Relaxed structures: P4/nmm InBi(001) on Fm-3m TiN(100)

2 cells of InBi(001) on 5 of TiN(100), with [1-10] along [01-3]; the film is strained by −2.8% and −2.8% in the plane and +6.0% along its normal. The learned potential PET-MAD placed the film on the substrate, for up to three pairs of terminations. DFT then relaxed up to 6 Å on each side of the interface, with the rest of the substrate held and the rest of the film rigid, and the same atoms of each slab alone.

The interface (12 Bi, 12 In, 30 N and 30 Ti atoms), relaxed in r2SCAN+rVV10:
84
Lattice="2.9929 5.9858 0 -5.9858 2.9929 0 0 0 43.2" pbc="T T F"
N -5.984 2.993 7.491
N -2.991 2.993 7.491
N 0.001 2.993 7.491
N -2.991 5.985 7.491
N 0.001 5.985 7.491
Ti -1.496 1.494 7.673
Ti -4.489 4.487 7.673
Ti -1.496 4.487 7.673
Ti 1.497 4.487 7.673
Ti -1.496 7.48 7.673
N -1.497 1.495 9.654
Ti -2.995 2.991 9.674
Ti -0.002 2.991 9.674
N -4.49 4.488 9.654
N -1.497 4.488 9.654
N 1.496 4.488 9.654
Ti -2.995 5.984 9.674
Ti -0.002 5.984 9.674
Ti 2.991 5.984 9.674
N -1.497 7.481 9.654
Ti -1.499 1.496 11.754
N -2.993 2.992 11.784
N 0 2.992 11.784
Ti -4.492 4.489 11.754
Ti -1.499 4.489 11.754
Ti 1.494 4.489 11.754
N -2.993 5.984 11.784
N 0 5.985 11.784
N 2.992 5.984 11.784
Ti -1.499 7.482 11.754
Ti 0 0 13.906
N -1.499 1.496 13.86
Ti -2.994 2.992 13.909
Ti -0.003 2.991 13.906
N -4.491 4.488 13.86
N -1.499 4.489 13.855
N 1.495 4.489 13.857
Ti -2.996 5.988 13.905
Ti 0 5.983 13.905
N -1.497 7.481 13.855
Ti -1.481 1.489 15.98
N -2.995 2.992 16.016
N -0.002 2.993 16.016
Ti -4.508 4.495 15.981
Ti -1.495 4.48 15.97
Ti 1.494 4.488 15.976
N -2.995 5.982 16.012
N -0.001 5.988 16.012
N 2.991 5.984 16.016
Ti -1.501 7.49 15.97
Ti -2.995 2.992 18.002
Ti -2.995 5.986 17.994
Ti -0.001 5.984 17.994
N -1.507 1.49 18.118
Ti -0.004 2.997 18.052
N -4.483 4.494 18.119
N -1.514 4.505 18.079
N 1.494 4.489 18.097
N -1.482 7.466 18.079
Ti -2.993 8.973 18.052
Bi -0.557 3.57 21.035
Bi -2.458 8.372 21.035
In -1.506 5.971 22.606
In -3.005 2.978 22.702
In 1.486 4.476 23.079
In -0.011 1.483 23.168
Bi -3.545 5.168 24.774
Bi 0.533 6.776 24.776
Bi -0.758 3.727 26.441
Bi -2.255 8.216 26.441
In -0.012 1.483 28.399
In -3.004 2.98 28.394
In 1.485 4.476 28.394
In -1.509 5.972 28.399
Bi -3.754 5.223 30.351
Bi 0.736 6.719 30.351
Bi -0.759 3.726 31.882
Bi -2.255 8.215 31.882
In -0.004 1.487 33.819
In -3.006 2.984 33.815
In 1.483 4.48 33.815
In -1.501 5.977 33.819
Bi -3.746 5.231 35.689
Bi 0.743 6.727 35.689

The strained slab of P4/nmm InBi(001) alone (12 Bi and 12 In atoms), relaxed in r2SCAN+rVV10:
24
Lattice="2.9929 5.9858 0 -5.9858 2.9929 0 0 0 28" pbc="T T F"
Bi -0.751 3.723 6.669
Bi -2.25 8.211 6.669
In -0.006 1.476 8.564
In -2.997 2.973 8.561
In 1.493 4.469 8.566
In -1.502 5.965 8.565
Bi -3.747 5.214 10.517
Bi 0.742 6.714 10.517
Bi -0.758 3.722 12.042
Bi -2.254 8.211 12.042
In -0.011 1.478 14
In -3.004 2.975 13.995
In 1.486 4.472 13.995
In -1.508 5.968 14
Bi -3.753 5.218 15.952
Bi 0.736 6.715 15.952
Bi -0.758 3.721 17.483
Bi -2.255 8.21 17.483
In -0.004 1.483 19.42
In -3.006 2.979 19.416
In 1.484 4.476 19.416
In -1.5 5.972 19.42
Bi -3.745 5.226 21.29
Bi 0.744 6.723 21.29
